Relaxed surfaces of Fe3Ir8 (C2/m)

Miller indices refer to the conventional cell with roughly a = 8.5 Å, b = 3.8 Å, c = 9.7 Å, beta = 105.2°. A slab's termination, or an adsorbate's site, needn't be the most stable one. Unless it was free, the lattice is the bulk crystal's, which may come from another functional.

A (112) slab (24 Fe and 64 Ir atoms), relaxed in r2SCAN:
88
Lattice="9.3505 0 0 0.9343 12.194 0 0 0 24.626" pbc="T T F"
Fe 3.93 8.699 7.301
Fe 8.605 8.699 7.301
Ir 1.552 7.477 7.548
Ir 6.227 7.477 7.548
Ir 3.899 6.188 7.716
Ir 8.574 6.188 7.716
Ir 1.564 4.905 7.926
Ir 6.24 4.905 7.926
Ir 3.924 3.55 8.18
Ir 8.599 3.55 8.18
Fe 1.558 2.239 8.376
Fe 6.233 2.239 8.376
Ir 3.892 0.937 8.662
Ir 8.568 0.937 8.662
Ir 2.418 11.84 8.884
Ir 7.094 11.84 8.884
Ir 4.791 10.517 9.012
Ir 9.466 10.517 9.012
Ir 2.476 9.18 9.256
Ir 7.151 9.18 9.256
Fe 4.786 7.862 9.581
Fe 9.461 7.862 9.581
Fe 2.398 6.579 9.816
Fe 7.073 6.579 9.816
Ir 4.69 5.281 10.043
Ir 9.366 5.281 10.043
Ir 2.344 3.951 10.299
Ir 7.02 3.951 10.299
Ir 4.713 2.617 10.525
Ir 9.389 2.617 10.525
Ir 2.357 1.288 10.771
Ir 7.032 1.288 10.771
Fe 0.946 12.18 11.015
Fe 5.621 12.18 11.015
Ir 3.273 10.861 11.217
Ir 7.948 10.861 11.217
Ir 0.907 9.544 11.447
Ir 5.583 9.544 11.447
Ir 3.244 8.216 11.696
Ir 7.919 8.216 11.696
Ir 0.918 6.884 11.946
Ir 5.593 6.884 11.946
Fe 3.211 5.594 12.201
Fe 7.886 5.594 12.201
Fe 0.844 4.335 12.425
Fe 5.52 4.335 12.425
Ir 3.137 3.045 12.68
Ir 7.812 3.045 12.68
Ir 0.811 1.713 12.93
Ir 5.487 1.713 12.93
Ir 3.148 0.385 13.179
Ir 7.823 0.385 13.179
Ir 1.717 11.262 13.409
Ir 6.392 11.262 13.409
Fe 4.044 9.943 13.611
Fe 8.719 9.943 13.611
Ir 1.698 8.641 13.855
Ir 6.373 8.641 13.855
Ir 4.017 7.312 14.101
Ir 8.692 7.312 14.101
Ir 1.711 5.978 14.327
Ir 6.386 5.978 14.327
Ir 4.04 4.648 14.583
Ir 8.715 4.648 14.583
Fe 1.657 3.35 14.81
Fe 6.333 3.35 14.81
Fe 3.945 2.067 15.045
Fe 8.62 2.067 15.045
Ir 1.579 0.749 15.37
Ir 6.255 0.749 15.37
Ir 4.874 11.606 15.614
Ir 9.549 11.606 15.614
Ir 2.571 10.283 15.742
Ir 7.246 10.283 15.742
Ir 4.838 8.992 15.964
Ir 9.513 8.992 15.964
Fe 2.497 7.69 16.25
Fe 7.172 7.69 16.25
Ir 4.807 6.379 16.446
Ir 9.482 6.379 16.446
Ir 2.491 5.024 16.7
Ir 7.166 5.024 16.7
Ir 4.832 3.741 16.91
Ir 9.507 3.741 16.91
Ir 2.503 2.452 17.078
Ir 7.179 2.452 17.078
Fe 0.125 1.23 17.325
Fe 4.801 1.23 17.325

A (111) slab (24 Fe and 64 Ir atoms), relaxed in r2SCAN:
88
Lattice="9.3505 0 0 -0.6202 10.275 0 0 0 26.8698" pbc="T T F"
Fe -0.584 10.204 7.36
Fe 0.815 4.463 7.629
Fe 5.486 4.475 7.634
Ir 1.711 9.012 7.939
Ir 6.427 8.988 7.926
Ir 3.082 3.353 8.208
Ir 7.762 3.369 8.184
Ir 4.016 7.837 8.403
Ir 8.701 7.848 8.387
Ir 0.759 2.14 8.583
Ir 5.403 2.178 8.67
Ir 1.693 6.591 8.846
Ir 6.377 6.578 8.822
Ir 3.118 0.929 9.015
Ir 7.743 0.947 9.013
Ir 4.054 5.403 9.437
Ir 8.737 5.387 9.449
Ir 4.836 9.974 9.67
Ir 0.141 9.973 9.757
Fe 1.674 4.218 10.083
Fe 6.35 4.205 10.079
Fe 2.523 8.759 10.343
Fe 7.195 8.757 10.341
Fe 3.966 3.048 10.629
Fe 8.651 3.03 10.596
Ir 0.194 7.532 10.898
Ir 4.866 7.544 10.874
Ir 1.589 1.848 11.142
Ir 6.261 1.851 11.153
Ir 2.492 6.328 11.454
Ir 7.171 6.328 11.453
Ir 3.919 0.642 11.689
Ir 8.585 0.657 11.719
Ir 0.163 5.085 12.023
Ir 4.837 5.101 12.014
Ir 0.978 9.696 12.301
Ir 5.651 9.697 12.28
Ir 2.52 3.875 12.616
Ir 7.189 3.874 12.604
Ir 3.309 8.465 12.866
Ir 7.98 8.464 12.871
Fe 0.131 2.692 13.145
Fe 4.798 2.698 13.159
Fe 0.945 7.253 13.444
Fe 5.622 7.262 13.425
Fe 2.389 1.543 13.711
Fe 7.057 1.549 13.725
Ir 3.258 6.05 14.004
Ir 7.937 6.052 13.999
Ir -0.002 0.367 14.266
Ir 4.668 0.366 14.254
Ir 0.916 4.819 14.59
Ir 5.589 4.82 14.568
Ir 6.404 9.43 14.847
Ir 1.73 9.415 14.855
Ir 3.269 3.599 15.181
Ir 7.953 3.583 15.151
Ir 4.075 8.188 15.416
Ir 8.747 8.188 15.417
Ir 0.927 2.39 15.717
Ir 5.598 2.393 15.728
Ir 1.701 6.972 15.996
Ir 6.373 6.983 15.972
Fe 3.221 1.193 16.241
Fe 7.887 1.211 16.274
Fe 4.044 5.757 16.526
Fe 8.723 5.759 16.528
Fe 0.837 0.036 16.791
Fe 5.513 0.023 16.787
Ir 6.427 4.542 17.113
Ir 1.731 4.542 17.2
Ir 2.513 9.113 17.433
Ir 7.181 9.129 17.421
Ir 4.069 3.312 17.854
Ir 8.795 3.294 17.857
Ir 0.191 7.938 18.048
Ir 4.874 7.925 18.024
Ir 1.784 2.063 18.199
Ir 6.429 2.101 18.286
Ir 2.551 6.678 18.467
Ir 7.216 6.668 18.482
Ir 4.105 0.888 18.662
Ir 8.776 0.871 18.686
Ir 0.14 5.528 18.944
Ir 4.856 5.504 18.93
Fe 1.081 10.041 19.236
Fe 5.752 10.053 19.241
Fe 7.151 4.312 19.51

A (001) slab (12 Fe and 32 Ir atoms), relaxed in r2SCAN:
44
Lattice="3.8126 0 0 0 8.5379 0 0 0 32.0645" pbc="T T F"
Fe 1.906 0.013 7.317
Fe 0 4.282 7.317
Ir 0 1.698 8.057
Ir 1.906 5.967 8.057
Ir 1.906 3.412 8.768
Ir 0 7.681 8.768
Ir 1.906 0.879 9.676
Ir 0 5.148 9.676
Ir 0 2.578 10.571
Ir 1.906 6.847 10.571
Fe 0 0.011 11.398
Fe 1.906 4.28 11.398
Ir 1.906 1.722 12.251
Ir 0 5.991 12.251
Ir 0 3.441 13.084
Ir 1.906 7.71 13.084
Ir 0 0.865 13.964
Ir 1.906 5.134 13.964
Ir 1.906 2.568 14.809
Ir 0 6.837 14.809
Fe 1.906 0.062 15.646
Fe 0 4.331 15.646
Fe 0 1.825 16.419
Fe 1.906 6.094 16.419
Ir 1.906 3.589 17.255
Ir 0 7.858 17.255
Ir 1.906 1.022 18.1
Ir 0 5.291 18.1
Ir 0 2.715 18.98
Ir 1.906 6.984 18.98
Ir 0 0.166 19.814
Ir 1.906 4.435 19.814
Fe 1.906 1.876 20.666
Fe 0 6.145 20.666
Ir 0 3.578 21.494
Ir 1.906 7.847 21.494
Ir 0 1.008 22.388
Ir 1.906 5.277 22.388
Ir 1.906 2.744 23.296
Ir 0 7.013 23.296
Ir 1.906 0.19 24.007
Ir 0 4.458 24.007
Fe 0 1.875 24.748
Fe 1.906 6.144 24.748

A (103) slab (24 Fe and 64 Ir atoms), relaxed in r2SCAN:
88
Lattice="3.8126 0 0 0 29.4874 0 0 0 23.7554" pbc="T T F"
Ir 0 2.651 7.269
Fe 0 5.298 7.32
Fe 0 8.024 7.309
Ir 0 10.63 7.333
Ir 0 18.715 7.286
Fe 0 21.394 7.348
Ir 0 24.172 7.346
Ir 0 26.737 7.343
Ir 0 29.445 7.315
Ir 0 13.262 7.36
Ir 0 16.033 7.359
Ir 1.906 14.639 8.311
Ir 1.906 1.308 8.401
Ir 1.906 4.039 8.439
Ir 1.906 6.761 8.408
Ir 1.906 22.757 8.428
Fe 1.906 9.413 8.461
Fe 1.906 11.993 8.54
Ir 1.906 17.383 8.467
Ir 1.906 20.087 8.463
Fe 1.906 25.455 8.539
Ir 1.906 28.145 8.545
Ir 0 2.674 9.854
Ir 0 5.393 9.853
Ir 0 8.096 9.864
Ir 0 10.785 9.904
Fe 0 13.431 9.878
Fe 0 16.055 9.876
Ir 0 18.714 9.889
Ir 0 21.425 9.895
Ir 0 24.11 9.932
Ir 0 26.822 9.939
Fe 0 29.483 9.9
Ir 1.906 14.847 11.133
Ir 1.906 1.37 11.198
Fe 1.906 4.061 11.2
Ir 1.906 6.741 11.207
Ir 1.906 9.414 11.24
Ir 1.906 12.144 11.196
Fe 1.906 17.496 11.183
Fe 1.906 20.108 11.22
Ir 1.906 22.742 11.252
Ir 1.906 25.441 11.268
Ir 1.906 28.163 11.258
Ir 0 2.745 12.517
Ir 0 5.418 12.549
Ir 0 13.483 12.497
Ir 0 16.205 12.486
Ir 0 18.904 12.501
Fe 0 21.538 12.534
Ir 0 0.014 12.56
Fe 0 8.098 12.557
Ir 0 10.789 12.558
Fe 0 24.15 12.571
Ir 0 26.799 12.622
Ir 1.906 14.824 13.816
Ir 1.906 17.536 13.823
Ir 1.906 1.374 13.852
Ir 1.906 4.062 13.893
Ir 1.906 6.765 13.904
Ir 1.906 9.485 13.903
Fe 1.906 12.163 13.855
Ir 1.906 20.221 13.859
Ir 1.906 22.932 13.865
Fe 1.906 25.591 13.878
Fe 1.906 28.214 13.877
Fe 0 0.165 15.216
Ir 0 13.502 15.21
Fe 0 16.192 15.216
Fe 0 2.745 15.295
Ir 0 5.398 15.349
Ir 0 8.12 15.318
Ir 0 18.889 15.326
Ir 0 21.559 15.29
Ir 0 24.263 15.286
Ir 0 10.851 15.355
Ir 0 27.007 15.444
Ir 1.906 1.529 16.423
Fe 1.906 4.135 16.447
Fe 1.906 6.861 16.436
Ir 1.906 12.201 16.441
Ir 1.906 14.909 16.412
Ir 1.906 17.474 16.408
Fe 1.906 20.252 16.406
Ir 1.906 25.613 16.396
Ir 1.906 28.384 16.395
Ir 1.906 9.508 16.488
Ir 1.906 22.931 16.468
